Relaxed structures: R-3c Zr3O(0001) on Fm-3m Cu(111)

3 cells of Zr3O(0001) on 16 of Cu(111), with [01-10] along [10-1]; the film is strained by +3.3% and +3.3% in the plane and −2.1% along its normal. The learned potential PET-MAD placed the film on the substrate, for up to three pairs of terminations. DFT then relaxed up to 6 Å on each side of the interface, with the rest of the substrate held and the rest of the film rigid, and the same atoms of each slab alone.

The interface (96 Cu, 15 O and 45 Zr atoms), relaxed in r2SCAN+rVV10:
156
Lattice="10.0957 0 0 -5.0479 8.7432 0 0 0 38.4" pbc="T T F"
Cu 1.262 0.724 7.445
Cu 3.787 0.724 7.445
Cu 6.31 0.724 7.445
Cu 8.834 0.724 7.445
Cu 0.001 2.909 7.445
Cu 2.524 2.909 7.445
Cu 5.048 2.909 7.445
Cu 7.572 2.909 7.445
Cu -1.261 5.095 7.445
Cu 1.262 5.095 7.445
Cu 3.786 5.095 7.445
Cu 6.31 5.095 7.445
Cu -2.523 7.281 7.445
Cu 0.001 7.281 7.445
Cu 2.525 7.281 7.445
Cu 5.048 7.281 7.445
Cu 0 1.452 9.472
Cu 2.524 1.452 9.472
Cu 5.048 1.452 9.472
Cu 7.572 1.452 9.472
Cu -1.262 3.638 9.472
Cu 1.262 3.638 9.472
Cu 3.786 3.638 9.472
Cu 6.31 3.638 9.472
Cu -2.524 5.824 9.472
Cu 0 5.824 9.472
Cu 2.524 5.824 9.472
Cu 5.048 5.824 9.472
Cu -3.786 8.009 9.472
Cu -1.262 8.009 9.472
Cu 1.262 8.009 9.472
Cu 3.786 8.009 9.472
Cu 0.005 0.002 11.505
Cu 2.529 0.002 11.505
Cu 5.053 0.002 11.505
Cu 7.577 0.002 11.505
Cu -1.257 2.188 11.505
Cu 1.267 2.188 11.505
Cu 3.791 2.188 11.505
Cu 6.315 2.188 11.505
Cu -2.519 4.374 11.505
Cu 0.005 4.374 11.505
Cu 2.529 4.374 11.505
Cu 5.053 4.374 11.505
Cu -3.781 6.559 11.505
Cu -1.257 6.559 11.505
Cu 1.267 6.559 11.505
Cu 3.791 6.559 11.505
Cu 8.849 0.706 13.536
Cu 0.035 2.906 13.506
Cu 7.57 2.905 13.501
Cu -1.246 5.121 13.511
Cu 6.306 5.111 13.544
Cu 1.291 0.715 13.559
Cu 3.797 0.726 13.581
Cu 6.308 0.715 13.555
Cu 2.551 2.908 13.565
Cu 5.045 2.908 13.557
Cu 1.292 5.109 13.552
Cu 3.796 5.102 13.598
Cu -2.511 7.3 13.565
Cu 0.015 7.298 13.567
Cu 2.537 7.282 13.597
Cu 5.06 7.283 13.593
Cu -1.239 3.642 15.437
Cu 0.035 1.438 15.537
Cu 7.578 1.435 15.53
Cu 6.309 3.637 15.547
Cu 1.302 3.642 15.565
Cu -2.511 5.844 15.564
Cu 0.028 5.841 15.571
Cu 2.552 1.449 15.665
Cu 5.058 1.447 15.652
Cu 3.804 3.637 15.684
Cu 2.551 5.827 15.703
Cu 5.063 5.83 15.695
Cu -3.763 8.012 15.681
Cu -1.242 8.016 15.68
Cu 1.279 8.008 15.678
Cu 3.808 8.003 15.68
Cu -1.239 2.233 17.446
Cu -2.446 4.316 17.476
Cu -0.039 4.325 17.5
Cu 1.202 2.216 17.649
Cu 6.417 2.216 17.626
Cu -0.007 0.077 17.726
Cu 7.609 0.085 17.719
Cu 5.153 4.343 17.743
Cu -3.695 6.502 17.749
Cu -1.231 6.457 17.686
Cu 2.536 0.001 17.824
Cu 3.832 2.189 17.802
Cu 2.474 4.329 17.764
Cu 1.245 6.506 17.757
Cu 0.05 8.736 17.821
Cu 3.817 6.57 17.858
Zr 2.161 1.759 20.04
Zr 5.505 1.807 20.038
Zr 8.904 1.751 19.991
Zr 0.521 4.722 20.006
Zr 7.18 4.707 19.991
Zr -1.184 7.608 20.049
Zr 3.844 4.732 20.061
Zr 2.19 7.584 20.052
Zr 5.506 7.596 20.055
O 0.49 0.812 21.255
O 5.528 3.719 21.258
O 0.476 6.648 21.264
Zr 0.542 2.72 22.508
Zr 7.15 2.722 22.503
Zr 3.842 2.834 22.522
Zr 2.082 5.641 22.522
Zr 5.598 5.619 22.514
Zr -1.209 5.743 22.511
Zr 0.542 8.547 22.526
Zr -2.956 8.551 22.527
Zr 3.853 8.674 22.513
O 7.215 0.821 23.779
O 2.163 3.732 23.781
O -2.882 6.645 23.781
Zr 2.219 1.814 25.044
Zr 7.267 4.728 25.044
Zr 2.219 7.642 25.044
Zr 5.532 1.723 25.051
Zr 8.842 1.812 25.053
Zr 0.484 4.638 25.051
Zr 3.795 4.727 25.053
Zr -1.253 7.641 25.053
Zr 5.532 7.552 25.051
O 3.85 0.816 26.319
O -1.198 3.73 26.319
O 3.85 6.645 26.319
Zr 0.418 2.712 27.581
Zr 3.917 2.722 27.584
Zr 7.212 2.833 27.581
Zr -1.131 5.636 27.584
Zr 5.465 5.627 27.581
Zr 2.164 5.748 27.581
Zr 0.418 8.541 27.581
Zr 3.917 8.551 27.584
Zr -2.884 8.662 27.581
O 0.482 0.818 28.8
O 5.53 3.732 28.8
O 0.482 6.647 28.8
Zr 8.831 1.698 30.043
Zr 5.643 1.769 30.033
Zr 2.128 1.887 30.04
Zr 3.783 4.612 30.043
Zr 0.595 4.683 30.033
Zr 7.176 4.802 30.04
Zr -1.265 7.526 30.043
Zr 5.643 7.597 30.033
Zr 2.128 7.716 30.04
O 7.218 0.813 31.014
O 2.17 3.727 31.014
O -2.878 6.641 31.014

The strained slab of R-3c Zr3O(0001) alone (15 O and 45 Zr atoms), relaxed in r2SCAN+rVV10:
60
Lattice="10.0957 0 0 -5.0479 8.7432 0 0 0 24" pbc="T T F"
Zr 2.14 1.771 6.529
Zr 5.49 1.801 6.538
Zr 8.908 1.813 6.548
Zr 0.442 4.714 6.538
Zr 3.86 4.728 6.548
Zr 7.188 4.686 6.529
Zr -1.188 7.641 6.548
Zr 2.14 7.6 6.529
Zr 5.49 7.629 6.538
O 0.472 0.824 7.748
O 5.52 3.738 7.748
O 0.472 6.653 7.748
Zr 0.554 2.734 8.966
Zr 7.138 2.722 8.961
Zr 3.825 2.834 8.958
Zr 2.09 5.636 8.961
Zr 5.602 5.648 8.966
Zr -1.222 5.748 8.959
Zr -2.957 8.55 8.961
Zr 0.554 8.563 8.966
Zr 3.825 8.662 8.958
O 7.21 0.825 10.244
O 2.162 3.739 10.244
O -2.885 6.654 10.244
Zr 5.526 1.729 11.525
Zr 2.213 1.82 11.518
Zr 8.836 1.819 11.527
Zr 0.478 4.644 11.525
Zr 3.788 4.733 11.527
Zr 7.261 4.734 11.518
Zr -1.259 7.647 11.527
Zr 2.213 7.648 11.518
Zr 5.526 7.558 11.525
O 3.844 0.822 12.792
O -1.204 3.736 12.792
O 3.844 6.651 12.792
Zr 0.412 2.719 14.055
Zr 3.911 2.728 14.058
Zr 7.206 2.839 14.055
Zr -1.137 5.643 14.058
Zr 5.459 5.633 14.055
Zr 2.158 5.754 14.055
Zr 0.412 8.547 14.055
Zr 3.911 8.557 14.058
Zr -2.89 8.668 14.055
O 0.476 0.824 15.274
O 5.524 3.738 15.274
O 0.476 6.653 15.274
Zr 8.825 1.704 16.517
Zr 5.637 1.775 16.507
Zr 2.122 1.894 16.513
Zr 3.777 4.618 16.517
Zr 0.589 4.689 16.507
Zr 7.17 4.808 16.513
Zr -1.271 7.532 16.517
Zr 5.637 7.603 16.507
Zr 2.122 7.722 16.513
O 7.212 0.819 17.488
O 2.164 3.733 17.488
O -2.884 6.647 17.488

The interface (96 Cu, 15 O and 45 Zr atoms), relaxed in r2SCAN+rVV10:
156
Lattice="10.0957 0 0 -5.0479 8.7432 0 0 0 35.84" pbc="T T F"
Cu 1.262 0.724 6.546
Cu 3.787 0.724 6.546
Cu 6.31 0.724 6.546
Cu 8.834 0.724 6.546
Cu 0.001 2.909 6.546
Cu 2.524 2.909 6.546
Cu 5.048 2.909 6.546
Cu 7.572 2.909 6.546
Cu -1.261 5.095 6.546
Cu 1.262 5.095 6.546
Cu 3.786 5.095 6.546
Cu 6.31 5.095 6.546
Cu -2.523 7.281 6.546
Cu 0.001 7.281 6.546
Cu 2.525 7.281 6.546
Cu 5.048 7.281 6.546
Cu 0 1.452 8.574
Cu 2.524 1.452 8.574
Cu 5.048 1.452 8.574
Cu 7.572 1.452 8.574
Cu -1.262 3.638 8.574
Cu 1.262 3.638 8.574
Cu 3.786 3.638 8.574
Cu 6.31 3.638 8.574
Cu -2.524 5.824 8.574
Cu 0 5.824 8.574
Cu 2.524 5.824 8.574
Cu 5.048 5.824 8.574
Cu -3.786 8.009 8.574
Cu -1.262 8.009 8.574
Cu 1.262 8.009 8.574
Cu 3.786 8.009 8.574
Cu 0.005 0.002 10.606
Cu 2.529 0.002 10.606
Cu 5.053 0.002 10.606
Cu 7.577 0.002 10.606
Cu -1.257 2.188 10.606
Cu 1.267 2.188 10.606
Cu 3.791 2.188 10.606
Cu 6.315 2.188 10.606
Cu -2.519 4.374 10.606
Cu 0.005 4.374 10.606
Cu 2.529 4.374 10.606
Cu 5.053 4.374 10.606
Cu -3.781 6.559 10.606
Cu -1.257 6.559 10.606
Cu 1.267 6.559 10.606
Cu 3.791 6.559 10.606
Cu 6.325 0.754 12.623
Cu 1.282 5.081 12.624
Cu 0.004 7.283 12.62
Cu 2.554 7.283 12.627
Cu 1.276 0.726 12.688
Cu 3.796 0.739 12.661
Cu 8.854 0.734 12.663
Cu 0.011 2.909 12.676
Cu 2.546 2.91 12.671
Cu 5.063 2.925 12.676
Cu 7.579 2.922 12.672
Cu -1.263 5.091 12.651
Cu 3.818 5.09 12.661
Cu 6.32 5.093 12.685
Cu -2.527 7.281 12.65
Cu 5.074 7.28 12.662
Cu 0.029 5.809 14.624
Cu 2.557 5.811 14.642
Cu 1.288 8.046 14.582
Cu 5.067 1.465 14.713
Cu 7.615 1.465 14.71
Cu -1.253 3.627 14.744
Cu 1.291 3.606 14.722
Cu -2.494 5.813 14.736
Cu -1.261 7.996 14.658
Cu 3.839 7.993 14.686
Cu 0.029 1.454 14.771
Cu 2.552 1.457 14.758
Cu 3.835 3.626 14.765
Cu 6.337 3.661 14.8
Cu 5.067 5.815 14.762
Cu -3.765 8.022 14.776
Cu 1.287 6.618 16.554
Cu 0.03 8.666 16.648
Cu 2.534 8.672 16.645
Cu 6.343 2.15 16.705
Cu 0.017 4.416 16.673
Cu 2.563 4.415 16.683
Cu -3.747 6.496 16.726
Cu -1.148 6.541 16.73
Cu 3.734 6.561 16.811
Cu -2.387 8.739 16.796
Cu 10.002 0.014 16.864
Cu 1.3 2.091 16.893
Cu -1.199 2.205 16.891
Cu 3.804 2.171 16.909
Cu -2.44 4.377 16.984
Cu 5.039 4.371 17.007
O 1.387 4.393 18.445
O -3.653 7.365 18.521
O 6.436 1.526 18.581
Zr 1.359 6.312 19.223
Zr 1.361 0.518 19.327
Zr 4.784 0.544 19.274
Zr 8.136 0.624 19.27
Zr -0.234 3.413 19.298
Zr 6.407 3.432 19.31
Zr 3.066 3.512 19.293
Zr 4.827 6.342 19.288
Zr -1.995 6.422 19.281
O -0.288 7.336 20.496
O -0.285 1.508 20.554
O 4.753 4.426 20.56
Zr 1.384 2.41 21.817
Zr 4.687 2.531 21.812
Zr 8.202 2.512 21.818
Zr 6.433 5.328 21.805
Zr -0.344 5.434 21.784
Zr 3.137 5.43 21.795
Zr 1.386 8.221 21.781
Zr -1.892 8.338 21.8
Zr 4.691 8.355 21.817
O 3.076 1.504 23.075
O -1.972 4.429 23.073
O 3.069 7.336 23.068
Zr 1.441 0.507 24.324
Zr 8.067 0.507 24.331
Zr 4.751 0.599 24.333
Zr 3.019 3.422 24.331
Zr 6.489 3.421 24.324
Zr -0.297 3.514 24.333
Zr -2.029 6.336 24.331
Zr 1.441 6.336 24.324
Zr 4.751 6.428 24.333
O 6.435 1.516 25.613
O 1.387 4.431 25.613
O -3.661 7.345 25.613
Zr 8.124 2.404 26.876
Zr 1.314 2.516 26.869
Zr 4.819 2.526 26.877
Zr 3.076 5.319 26.876
Zr -0.229 5.44 26.877
Zr 6.362 5.431 26.869
Zr -1.972 8.233 26.876
Zr 1.314 8.345 26.869
Zr 4.819 8.354 26.877
O -0.292 1.514 28.093
O 4.756 4.428 28.093
O -0.292 7.343 28.093
Zr 1.376 0.549 29.335
Zr 4.761 0.506 29.341
Zr 8.13 0.549 29.333
Zr -0.287 3.421 29.341
Zr 3.082 3.463 29.333
Zr 6.423 3.463 29.335
Zr 4.761 6.335 29.341
Zr -1.966 6.378 29.333
Zr 1.376 6.378 29.335

The strained slab of R-3c Zr3O(0001) alone (15 O and 45 Zr atoms), relaxed in r2SCAN+rVV10:
60
Lattice="10.0957 0 0 -5.0479 8.7432 0 0 0 24" pbc="T T F"
O 6.432 1.52 6.511
O 1.384 4.434 6.511
O -3.664 7.348 6.511
Zr 1.343 0.448 7.468
Zr 4.87 0.543 7.477
Zr 8.06 0.657 7.472
Zr 6.39 3.362 7.468
Zr -0.178 3.457 7.477
Zr 3.012 3.571 7.472
Zr 1.343 6.277 7.468
Zr 4.87 6.372 7.477
Zr -2.036 6.486 7.472
O -0.289 1.518 8.707
O 4.759 4.433 8.707
O -0.289 7.347 8.707
Zr 1.398 2.424 9.932
Zr 4.701 2.526 9.933
Zr 8.18 2.518 9.938
Zr 6.446 5.338 9.932
Zr -0.347 5.441 9.933
Zr 3.132 5.433 9.938
Zr -1.916 8.347 9.938
Zr 1.398 8.253 9.932
Zr 4.701 8.355 9.933
O 3.075 1.515 11.209
O -1.972 4.43 11.209
O 3.075 7.344 11.209
Zr 1.444 0.513 12.471
Zr 8.07 0.513 12.478
Zr 4.755 0.605 12.48
Zr 3.022 3.428 12.478
Zr 6.492 3.427 12.471
Zr -0.293 3.519 12.48
Zr -2.026 6.342 12.478
Zr 1.444 6.341 12.471
Zr 4.754 6.434 12.48
O 6.439 1.522 13.76
O 1.391 4.436 13.76
O -3.657 7.351 13.76
Zr 8.127 2.41 15.023
Zr 1.317 2.522 15.016
Zr 4.822 2.531 15.023
Zr 3.079 5.324 15.023
Zr -0.226 5.446 15.023
Zr 6.365 5.436 15.016
Zr -1.968 8.239 15.023
Zr 1.317 8.351 15.016
Zr 4.822 8.36 15.023
O -0.289 1.52 16.24
O 4.759 4.434 16.24
O -0.289 7.348 16.24
Zr 4.764 0.512 17.488
Zr 1.379 0.555 17.482
Zr 8.133 0.555 17.48
Zr -0.283 3.426 17.488
Zr 3.085 3.469 17.48
Zr 6.427 3.469 17.482
Zr 4.764 6.341 17.488
Zr -1.963 6.384 17.48
Zr 1.379 6.383 17.482
